Relaxed structures: amorphous Si86N14 at 2.564 g/cm³

A learned potential made each cell by melting and quenching, and DFT then relaxed it at 0 K.

A cell of the glass, at a fixed density (14 N and 86 Si atoms), relaxed in r2SCAN+rVV10:
100
Lattice="11.9143 0 0 0 11.9143 0 0 0 11.9143" pbc="T T T"
Si 5.641 11.434 0.036
Si 4.866 8.601 0.146
Si 10.522 7.416 0.287
N 6.141 9.786 0.304
Si 5.752 6.54 0.454
Si 11.784 10.367 0.485
Si 7.77 9.208 0.559
Si 11.603 2.095 0.682
Si 10.172 0.234 0.784
Si 4.856 2.675 0.868
Si 8.084 6.805 0.975
N 11.296 8.815 1.132
Si 7.128 3.136 1.277
Si 3.266 4.443 1.258
N 2.52 0.401 1.649
Si 1.904 10.669 1.574
Si 4.287 0.593 1.656
Si 1.94 6.653 1.711
Si 3.181 8.699 1.7
Si 8.495 1.397 2.142
N 0.498 2.55 2.145
Si 11.527 6.121 2.099
Si 4.935 5.589 2.38
Si 1.655 1.428 2.818
Si 7.993 9.984 2.78
Si 11.476 8.903 2.863
Si 11.519 3.805 3.017
Si 6.827 4.452 3.183
Si 7.944 6.487 3.325
Si 2.426 4.228 3.443
N 11.193 7.283 3.407
Si 7.162 0.072 3.603
N 0.763 0.217 3.684
N 2.687 2.486 3.71
Si 4.372 8.409 3.707
Si 4.889 0.219 3.821
Si 9.769 2.385 3.833
Si 6.695 8.374 3.917
Si 10.009 10.338 3.924
Si 1.278 10.433 3.909
N 0.803 4.403 4.11
Si 11.122 0.515 4.416
Si 3.785 6.258 4.479
Si 9.925 6.956 4.536
Si 3.591 10.388 4.576
Si 4.026 2.164 4.746
Si 5.905 3.595 5.102
N 10.483 5.579 5.42
Si 0.324 5.328 5.477
Si 1.838 7.061 5.686
Si 8.662 2.243 5.942
Si 9.683 8.995 5.86
Si 7.372 11.595 5.924
N 6.942 2.532 6.045
Si 1.028 9.201 6.031
Si 7.395 9.259 5.972
Si 5.442 5.575 6.278
N 8.811 0.551 6.494
Si 11.829 0.714 6.665
Si 2.925 10.346 6.744
N 9.599 3.322 6.909
Si 9.649 5.07 6.885
Si 3.595 2.078 7.011
N 6.171 0.119 7.11
Si 9.989 11.326 7.115
Si 5.942 1.822 7.316
Si 2.075 0.392 7.497
Si 0.659 4.415 7.538
Si 7.573 5.838 7.537
Si 11.052 2.673 7.648
Si 11.215 8.396 7.553
Si 2.615 7.211 7.879
Si 4.175 8.904 7.977
Si 6.446 9.047 8.034
Si 2.781 3.872 8.183
Si 4.221 5.633 8.283
Si 11.177 6.087 8.398
Si 6.073 11.231 8.66
Si 10.195 10.077 9.174
Si 7.395 7.418 9.31
Si 6.478 2.388 9.487
Si 7.362 4.498 9.579
Si 1.798 11.764 9.731
Si 10.641 2.104 9.795
Si 1.769 7.966 9.959
Si 5.673 5.971 10.114
Si 4.162 11.611 10.051
Si 3.704 9.194 10.191
Si 0.403 9.938 10.162
Si 9.535 0.147 10.444
Si 7.249 0.407 10.405
Si 2.563 3.299 10.383
Si 4.494 2.048 10.598
Si 9.071 8.575 10.618
Si 0.888 1.742 10.684
Si 11.417 5.766 10.719
Si 10.427 3.765 11.443
Si 1.671 6.093 11.398
N 2.692 4.661 11.475
Si 8.316 4.645 11.749

A cell of the glass, at a fixed density (14 N and 86 Si atoms), relaxed in r2SCAN+rVV10:
100
Lattice="11.9143 0 0 0 11.9143 0 0 0 11.9143" pbc="T T T"
Si 0.107 11.602 0.324
Si 6.421 2.869 0.354
Si 0.13 7.211 0.456
N 1.59 2.828 0.709
N 11.173 1.119 0.8
Si 9.433 0.924 1.044
Si 4.777 1.315 0.99
Si 11.778 2.727 0.997
Si 6.186 11.256 0.99
Si 2.437 4.359 1.114
N 3.382 10.31 1.334
Si 8.944 5.171 1.813
Si 1.855 6.514 1.765
Si 4.884 9.557 1.867
Si 8.612 8.645 1.967
Si 8.272 11 2.003
Si 5.501 5.838 2.178
Si 10.893 8.107 2.249
Si 0.083 10.127 2.204
Si 7.784 3.19 2.255
N 8.892 1.847 2.414
Si 3.9 7.475 2.522
N 11.543 3.184 2.683
Si 2.28 10.36 2.7
Si 3.878 4.259 2.945
Si 7.585 6.713 2.869
Si 4.033 1.949 3.081
Si 10.794 4.708 3.197
Si 0.295 6.533 3.44
Si 2.098 0.65 3.49
N 8.284 11.464 3.711
Si 0.146 1.945 3.842
Si 9.136 1.072 3.947
N 10.818 0.748 4.153
Si 5.348 9.934 4.185
Si 11.219 10.945 4.248
Si 3.295 8.891 4.345
Si 7.262 3.136 4.549
Si 9.045 10.078 4.505
Si 8.345 7.793 4.784
N 10.285 4.687 4.928
Si 5.294 2.016 4.965
Si 3.341 5.165 5.095
N 8.577 2.124 5.177
N 0.601 2.839 5.261
Si 4.953 11.77 5.546
Si 1.13 6.058 5.555
Si 6.223 8.3 5.6
Si 2.632 0.151 5.717
Si 9.315 5.926 5.779
Si 7.182 4.984 5.906
Si 5.217 6.215 5.945
Si 11.638 4.184 5.955
Si 1.807 2.189 6.4
Si 3.893 3.245 6.38
Si 11.462 10.139 6.45
Si 0.638 8.027 6.716
Si 2.809 8.704 6.706
Si 9.162 10.21 6.787
Si 8.885 2.196 6.923
Si 2.45 10.79 7.645
Si 5.853 11.404 7.62
Si 8.117 0.148 7.68
Si 7.356 3.672 7.825
Si 6.132 9.038 7.831
Si 9.676 6.628 8.056
Si 11.02 3.322 8.164
Si 4.704 5.599 8.216
Si 8.409 8.61 8.232
Si 0.3 11.338 8.324
Si 0.776 1.723 8.423
Si 4.163 7.871 8.429
Si 5.125 3.231 8.472
Si 11.884 7.251 8.74
Si 3.971 0.032 8.975
Si 0.471 5.058 9.172
Si 2.766 4.531 9.259
Si 8.476 5.094 9.409
Si 2.878 2.151 9.505
Si 6.385 6.228 9.893
Si 7.794 11.717 9.93
Si 9.066 9.762 10.174
Si 11.271 10.487 10.318
Si 9.814 3.259 10.362
N 4.189 11.152 10.545
Si 0.635 8.601 10.61
Si 3.563 7.854 10.718
Si 5.875 10.655 10.703
N 2.312 9.095 10.945
Si 5.953 8.325 10.981
Si 8.21 1.735 11.153
Si 11.356 5.334 11.255
Si 3.456 5.46 11.252
Si 9.117 6.068 11.528
Si 2.903 10.615 11.615
N 10.903 3.68 11.733
Si 8.225 8.228 11.682
N 1.766 0.032 11.767
Si 2.596 1.608 11.789
Si 5.697 5.09 11.817

A cell of the glass, at a fixed density (14 N and 86 Si atoms), relaxed in r2SCAN+rVV10:
100
Lattice="11.9143 0 0 0 11.9143 0 0 0 11.9143" pbc="T T T"
Si 3.661 3.799 0.008
Si 8.187 9.749 0.149
N 1.743 7.634 0.215
Si 2.418 0.318 0.339
N 5.657 1.073 0.448
Si 4.781 9.091 0.517
Si 0.321 3.817 0.921
Si 8.126 2.939 1.128
Si 8.981 5.677 1.101
Si 10.169 8.779 1.192
Si 11.116 0.47 1.422
Si 5.659 7.106 1.59
Si 3.442 10.631 1.666
Si 1.078 1.689 1.828
Si 1.797 7.33 1.971
Si 7.664 11.037 2.023
Si 5.81 0.48 2.085
Si 9.101 1.108 2.334
Si 3.91 4.021 2.35
Si 11.43 10.313 2.445
Si 6.234 3.379 2.584
Si 0.376 5.537 2.627
Si 10.407 6.97 2.727
Si 7.368 6.04 2.844
Si 3.804 6.349 2.752
N 4.442 11.579 2.763
Si 1.708 9.553 2.895
N 6.135 1.756 3.235
N 6.917 4.57 3.671
Si 7.462 9.535 3.811
Si 1.494 1.263 4.203
Si 8.578 7.535 4.163
Si 2.878 3.158 4.316
Si 4.395 11.079 4.421
Si 9.285 1.695 4.581
Si 0.918 4.461 4.718
Si 11.763 7.586 4.659
Si 10.648 10.825 4.659
Si 2.128 10.988 4.828
Si 6.342 1.41 4.935
Si 4.146 7.188 4.932
Si 5.479 9.102 4.985
N 9.101 3.352 5.094
N 7.919 0.778 5.206
Si 7.5 4.078 5.236
Si 8.416 11.015 5.288
Si 11.345 0.991 5.445
N 5.074 0.399 5.467
Si 2.02 7.86 5.572
N 6.224 2.922 5.713
Si 10.66 3.892 5.762
Si 4.61 3.607 5.939
Si 10.733 6.144 6.204
Si 11.185 9.209 6.228
Si 8.775 7.267 6.52
Si 5 5.781 6.647
Si 1.529 5.86 6.609
Si 3.894 0.379 6.776
Si 1.611 9.831 6.789
Si 7.298 5.582 6.925
Si 5.98 9.472 7.282
N 0.015 6.11 7.467
Si 8.045 10.457 7.479
Si 10.7 0.951 7.768
Si 3.429 2.555 7.815
Si 11.18 3.243 8.022
Si 9.515 8.821 8.147
Si 8.544 0.441 8.607
Si 2.749 5.794 8.623
Si 4.635 4.566 8.71
Si 11.787 9.522 8.684
Si 4.879 10.989 8.73
Si 7.693 4.422 8.935
Si 2.758 10.104 8.871
Si 1.356 2.58 9.018
Si 0.132 6.4 9.139
Si 5.781 8.022 9.081
Si 4.905 1.393 9.188
Si 3.476 7.925 9.151
Si 7.083 2.176 9.273
N 0.508 8.064 9.447
Si 0.225 0.614 9.56
Si 9.92 4.46 9.68
N 1.44 5.509 9.8
N 10.522 6.101 9.832
Si 6.525 6.049 10.109
Si 9.813 7.569 10.417
Si 6.131 9.812 10.629
Si 1.354 10.812 10.643
Si 1.602 4.102 10.823
Si 8.749 11.698 10.842
Si 0.638 8.558 11.147
Si 10.585 1.164 11.217
Si 3.362 7.567 11.415
Si 7.204 1.455 11.536
Si 4.241 1.569 11.458
Si 7.873 7.26 11.632
N 10.914 8.321 11.583
Si 4.876 5.762 11.717
Si 10.098 3.518 11.846

A cell of the glass, at a fixed density (14 N and 86 Si atoms), relaxed in r2SCAN+rVV10:
100
Lattice="11.9143 0 0 0 11.9143 0 0 0 11.9143" pbc="T T T"
N 8.226 2.008 0.023
Si 1.662 9.567 0.132
N 5.414 1.585 0.15
Si 9.918 1.622 0.258
Si 9.304 5.526 0.276
Si 10.912 7.227 0.323
Si 2.604 5.649 0.413
Si 1.908 0.978 0.539
Si 7.68 8.02 0.649
Si 6.974 1.303 1.007
Si 1.211 7.406 0.994
N 7.315 11.539 1.101
Si 3.642 3.977 1.652
Si 1.09 11.082 1.756
N 10.319 1.495 1.914
Si 5.584 7.796 1.904
Si 4.549 9.944 1.882
Si 9.668 8.149 2.011
Si 8.806 4.509 2.344
Si 2.427 2.165 2.394
Si 6.367 11.15 2.523
Si 11.009 0.051 2.582
Si 10.325 2.871 2.999
Si 9.688 10.138 3.14
Si 2.975 11.194 3.14
Si 6.487 1.546 3.307
Si 6.64 3.926 3.268
Si 1.649 7.425 3.278
N 3.25 1.025 3.493
Si 0.701 3.316 3.468
Si 9.304 6.402 3.6
Si 3.977 7.035 3.558
Si 4.251 4.755 3.724
Si 7.221 7.493 3.745
Si 7.563 9.831 4.033
Si 1.812 5.246 4.073
Si 11.614 0.369 4.827
Si 9.874 1.889 5.044
Si 11 10.037 5.032
Si 0.861 8.622 5.148
Si 3.398 1.466 5.202
Si 3.4 10.373 5.24
Si 7.729 1.044 5.268
Si 1.147 2.088 5.425
Si 6.811 4.255 5.565
Si 4.57 7.654 5.71
N 4.763 9.392 5.701
Si 4.6 3.512 5.751
Si 6.648 6.634 5.784
Si 9.975 5.798 5.863
N 2.069 9.554 5.97
N 3.717 11.907 6.033
Si 7.657 10.773 6.15
Si 1.65 5.303 6.356
Si 0 6.915 6.498
Si 10.435 3.552 6.563
Si 7.201 2.476 7.013
Si 9.767 10.143 6.979
Si 5.657 9.971 7.128
Si 3.313 6.542 7.324
Si 0.727 3.38 7.427
Si 8.358 6.617 7.352
Si 2.055 9.919 7.687
Si 3.926 11.447 7.729
Si 4.634 4.728 7.88
N 10.59 11.384 7.878
Si 9.17 2.603 8.235
Si 0.329 11.311 8.439
Si 9.162 8.478 8.475
Si 5.692 8.136 8.631
Si 6.546 5.919 8.661
Si 0.235 7.098 8.796
Si 1.18 1.523 8.919
Si 2.364 7.936 8.905
Si 9.592 0.393 8.986
Si 6.161 1.679 8.979
Si 3.636 1.296 9.221
Si 0.048 4.876 9.245
Si 7.376 11.64 9.396
Si 7.353 9.3 9.62
Si 3.795 3.567 9.729
N 8.813 3.554 9.663
Si 10.767 8.284 10.136
Si 4.145 8.361 10.304
Si 0.054 10.239 10.517
Si 7.526 2.863 10.579
Si 10.178 4.132 10.566
Si 1.802 4.326 10.616
Si 6.536 5.688 11.003
Si 0.667 2.356 11.064
Si 10.188 11.534 11.156
Si 4.031 0.619 11.425
N 10.926 2.804 11.426
N 6.561 4.022 11.441
N 7.573 9.246 11.362
Si 3.887 10.22 11.618
Si 7.978 10.913 11.575
Si 5.02 3.294 11.783
N 7.876 6.479 11.774
Si 4.63 6.723 11.887

A cell of the glass, at a fixed density (14 N and 86 Si atoms), relaxed in r2SCAN+rVV10:
100
Lattice="11.9143 0 0 0 11.9143 0 0 0 11.9143" pbc="T T T"
Si 10.988 10.381 0.123
Si 6.266 10.856 0.107
Si 9.875 7.537 0.253
N 3.475 11.681 0.294
N 10.066 11.884 0.369
Si 1.903 6.341 0.529
N 2.328 4.632 0.594
Si 2.158 0.752 0.759
Si 8.313 0.013 0.882
Si 6.836 2.002 1.067
Si 3.054 8.992 1.063
Si 6.179 5.844 1.254
Si 11.624 6.516 1.441
Si 7.711 4.078 1.548
N 3.062 7.264 1.476
Si 0.925 9.896 1.573
N 2.821 2.053 1.732
Si 8.192 6.973 1.715
Si 4.382 10.875 1.663
N 1.195 11.651 1.749
Si 10.787 3.03 1.891
Si 2.08 3.589 2.015
Si 9.832 5.255 2.392
Si 4.188 6.342 2.418
N 0.461 3.381 2.595
Si 3.773 1.157 2.912
Si 8.511 11.038 2.994
Si 8.218 8.749 3.22
Si 5.936 2.035 3.26
N 0.815 9.753 3.327
Si 0.758 11.527 3.427
Si 3.011 4.78 3.708
Si 10.02 2.081 3.866
Si 8.002 3.185 3.949
Si 5.111 10.329 3.905
Si 10.47 11.786 4.024
Si 6.733 0.013 4.195
Si 0.047 3.296 4.349
Si 0.305 8.472 4.36
Si 5.037 6.873 4.463
Si 9.53 6.004 4.573
Si 4.979 3.87 4.706
Si 9.918 8.264 4.674
Si 6.414 8.63 4.694
Si 2.405 0.683 4.756
N 5.914 5.37 4.786
Si 1.465 6.401 4.779
N 7.803 3.704 5.61
Si 11.475 5.208 5.572
Si 7.475 5.402 5.551
Si 3.81 11.017 5.649
Si 1.485 2.427 5.972
Si 3.298 7.185 6.005
Si 11.295 11.343 6.172
Si 7.547 0.392 6.276
Si 0.555 9.363 6.516
Si 9.031 9.034 6.725
Si 2.815 9.3 6.763
Si 4.858 2.785 6.873
Si 6.977 8.069 6.87
Si 7.76 2.601 6.954
N 7.415 6.341 6.993
Si 9.291 11.233 7.243
Si 4.625 0.519 7.283
Si 11.857 1.302 7.329
Si 2.768 3.615 7.566
Si 10.605 4.759 7.699
N 6.315 3.134 7.807
Si 3.078 5.925 7.915
Si 9.911 2.582 7.978
Si 8.689 6.063 8.2
Si 6.527 11.478 8.205
Si 11.906 8.436 8.569
Si 5.884 9.252 8.555
Si 9.67 8.073 8.703
Si 3.612 9.5 8.885
Si 3.326 11.82 9.032
Si 1.023 0.185 9.117
Si 1.366 6.722 9.28
Si 6.001 3.752 9.398
Si 0.076 4.903 9.54
Si 8.524 11.737 9.46
Si 1.801 3.312 9.725
Si 4.478 5.544 9.736
Si 7.571 5.297 10.031
Si 0.466 10.117 10.126
Si 9.251 2.072 10.154
Si 8.767 9.475 10.316
Si 6.585 8.925 10.746
Si 2.428 8.866 10.78
Si 0.931 1.557 10.936
N 1.951 7.145 10.886
Si 4.587 0.281 10.962
Si 6.029 6.712 11.017
Si 5.245 2.502 11.246
Si 3.416 4.08 11.211
Si 8.851 4.079 11.408
Si 10.7 5.466 11.354
N 9.764 9.201 11.735
Si 10.725 1.562 11.857

A cell of the glass, at a fixed density (14 N and 86 Si atoms), relaxed in r2SCAN+rVV10:
100
Lattice="11.9143 0 0 0 11.9143 0 0 0 11.9143" pbc="T T T"
Si 10.432 1.736 0.239
Si 5.275 2.291 0.227
Si 10.214 4.147 0.193
Si 8.076 10.589 0.229
Si 6.414 7.877 0.277
N 11.552 9.909 0.31
N 2.292 10.446 0.804
Si 3.843 11.214 0.901
Si 1.693 4.157 1.321
Si 0.692 6.274 1.416
Si 2.771 7.33 1.367
Si 3.633 1.497 1.592
Si 1.388 1.864 1.556
Si 6.961 1.486 1.828
Si 7.207 5.044 1.791
Si 11.631 9.625 2.025
Si 2.022 9.351 2.156
Si 9.964 0.938 2.422
Si 9.522 4.775 2.368
Si 6.208 7.092 2.406
Si 5.05 9.846 2.395
Si 8.566 10.943 2.492
Si 9.584 8.744 3.032
Si 10.914 6.669 3.054
Si 6.554 3.383 3.204
Si 3.096 4.444 3.173
Si 4.031 6.547 3.161
Si 6.436 11.524 3.184
Si 11.6 11.524 3.324
Si 4.416 2.612 3.412
Si 1.4 1.008 3.734
Si 9.948 2.861 3.74
Si 7.413 8.213 3.94
Si 3.365 9.794 4.047
N 11.616 7.135 4.678
Si 0.124 2.652 4.795
Si 10.921 8.703 4.925
Si 3.109 7.651 5.01
Si 1.753 4.3 5.096
Si 2.936 11.803 5.146
Si 7.047 4.402 5.312
Si 6.372 0.375 5.445
Si 4.439 1.724 5.515
Si 11.106 10.982 5.528
Si 1.076 6.472 5.632
Si 7.629 6.647 5.626
Si 9.046 3.383 5.797
Si 6.668 9.583 5.751
N 8.059 0.467 5.905
Si 8.786 10.778 5.916
N 5.797 10.968 6.437
Si 11.773 1.155 6.621
Si 10.84 4.606 6.62
Si 3.07 3.237 6.79
Si 9.363 6.293 7.14
Si 6.209 7.796 7.101
Si 8.413 1.617 7.172
Si 3.954 7.194 7.163
Si 2.277 11.259 7.375
Si 6.227 4.222 7.506
Si 1.821 1.571 7.877
Si 4.15 4.992 7.995
Si 1.204 7.094 7.961
Si 9.095 9.981 8.046
N 0.088 8.423 8.052
Si 5.207 11.151 8.061
Si 10.312 8.066 8.25
N 3.625 10.505 8.229
N 2.742 7.871 8.264
Si 10.381 1.43 8.434
Si 6.442 2.061 8.383
Si 0.55 10.045 8.563
N 5.164 0.88 8.7
Si 11.058 3.689 8.758
Si 7.858 5.496 8.764
Si 7.203 8.973 8.842
N 6.168 10.318 9.21
Si 3.06 9.239 9.285
Si 10.572 11.189 9.344
Si 0.784 5.238 9.577
Si 9.153 4.08 10.032
N 1.57 9.797 9.996
Si 2.21 1.962 10.134
Si 4.424 1.034 10.325
Si 7.64 7.21 10.326
Si 7.416 2.65 10.357
Si 4.358 5.241 10.387
N 4.233 8.823 10.45
Si 9.904 7.621 10.53
Si 5.408 10.079 10.714
Si 2.389 4.165 10.939
Si 10.121 9.844 11.233
N 4.508 11.433 11.195
Si 11.425 6.036 11.368
Si 4.258 7.381 11.419
Si 0.608 0.928 11.473
Si 1.097 10.558 11.493
Si 6.221 4.305 11.593
Si 8.209 1.018 11.778
N 6.629 9.619 11.851
